Relaxed structures: In0.5Ga0.5P/In0.5Al0.125Ga0.375As0.625P0.375 on GaAs(001)

Each layer is strained to the substrate's lattice, and an alloy is one quasirandom cell.

Bulk In0.5Al0.125Ga0.375As0.625P0.375, strained in its (001) plane (2 Al, 10 As, 6 Ga, 8 In and 6 P atoms), relaxed in r2SCAN+rVV10:
32
Lattice="7.9917 0 0 0 7.9917 0 0 0 11.8445" pbc="T T T"
In 0.052 4.007 0.647
In 3.947 4.015 0.652
In 0.079 7.987 0.701
Ga 3.912 7.98 0.694
As 5.886 7.957 2.095
P 2.108 0.075 2.22
As 5.999 4.037 2.22
As 1.998 3.916 2.344
Ga 2.043 1.915 3.696
In 5.955 1.954 3.736
In 5.96 6.048 3.843
In 2.033 6.071 3.79
As 0.119 1.87 5.18
As 3.876 1.98 5.303
P 0.019 6.114 5.304
P 3.976 6.004 5.413
In 0.045 4.002 6.683
Al 3.953 4.014 6.687
Ga 0.085 7.975 6.724
Al 3.923 7.967 6.725
As 5.997 0.068 8.025
As 5.889 3.922 8.144
P 2.006 7.965 8.143
As 2.108 4.026 8.257
Ga 2.024 1.923 9.513
Ga 5.956 1.948 9.549
Ga 2.025 6.076 9.614
In 5.962 6.039 9.659
As 0.006 1.98 10.877
As 3.974 1.882 10.992
P 0.122 6.016 10.987
P 3.864 6.119 11.097

A superlattice of the two layers (2 Al, 15 As, 20 Ga, 26 In and 33 P atoms), relaxed in r2SCAN:
96
Lattice="7.9917 0 0 0 7.9917 0 0 0 34.7644" pbc="T T T"
Ga 0.006 4.033 0.635
Ga 3.987 4.037 0.675
Ga 3.999 7.943 0.717
In 7.978 7.963 0.751
P 1.989 4.007 1.948
P 5.997 4.069 1.981
P 5.87 7.901 2.147
P 2.115 7.984 2.096
In 2.042 2.047 3.528
In 5.956 2.041 3.514
In 2.028 5.947 3.547
Ga 5.951 5.938 3.465
P 7.858 5.984 4.848
P 7.991 1.992 4.977
P 4.121 5.876 4.969
P 4.004 2.111 5.102
Ga 4.041 4.036 6.441
In 7.95 4.03 6.433
In 7.94 7.944 6.434
In 4.035 7.951 6.436
P 2.105 4.106 7.781
P 5.887 4 7.903
P 1.991 7.878 7.906
P 5.989 0.006 8.028
In 2.028 2.037 9.248
Ga 2.033 5.948 9.239
Ga 5.952 2.044 9.267
Ga 5.961 5.958 9.251
P 7.989 5.871 10.494
P 7.877 2.13 10.607
P 4.001 5.984 10.599
P 4.102 2.005 10.714
Ga 4.038 7.952 11.949
In 7.951 7.96 11.914
Ga 4.03 4.035 11.969
Ga 7.941 4.043 11.983
P 2.093 0.005 13.242
P 2.003 4.004 13.205
P 5.966 4.117 13.366
P 5.899 7.876 13.386
In 2.041 2.01 14.743
In 2.026 5.995 14.742
In 5.951 1.994 14.772
Ga 5.943 6.007 14.819
P 7.912 6.008 16.134
P 0.012 1.995 16.206
P 3.983 1.927 16.336
P 4.05 6.075 16.259
In 3.997 4.022 17.738
In 7.99 4.017 17.675
In 0.044 7.98 17.708
Ga 3.95 7.985 17.674
As 5.88 7.968 19.131
P 2.115 0.04 19.178
As 1.98 3.934 19.332
As 6.015 4.031 19.314
Ga 2.044 1.9 20.651
In 5.957 1.939 20.785
In 2.035 6.071 20.789
In 5.964 6.068 20.874
As 0.143 1.863 22.171
As 3.852 1.976 22.293
P 0.031 6.117 22.307
P 3.97 6.005 22.413
In 0.054 3.996 23.668
Al 3.95 4.011 23.672
Ga 0.1 7.976 23.712
Al 3.922 7.968 23.71
As 6.003 0.07 24.992
As 5.891 3.92 25.119
P 2.012 7.966 25.118
As 2.112 4.028 25.24
Ga 2.027 1.918 26.476
Ga 5.959 1.942 26.516
In 5.967 6.045 26.625
Ga 2.025 6.086 26.58
As 0.014 1.971 27.831
As 3.974 1.861 27.945
P 0.13 6.024 27.949
P 3.862 6.14 28.053
In 0.079 4.001 29.427
In 3.939 4.012 29.393
In 0.085 0.001 29.507
Ga 3.902 7.983 29.521
As 5.989 4.038 30.924
As 5.897 7.952 30.896
P 2.09 0.088 31.056
As 2.03 3.897 31.113
Ga 2.051 1.941 32.534
In 5.965 1.996 32.467
In 2.032 6.037 32.56
In 5.961 5.997 32.584
As 0.077 2.049 33.965
P 0.005 5.934 34.039
As 3.943 1.978 34.083
P 3.99 6.006 34.143
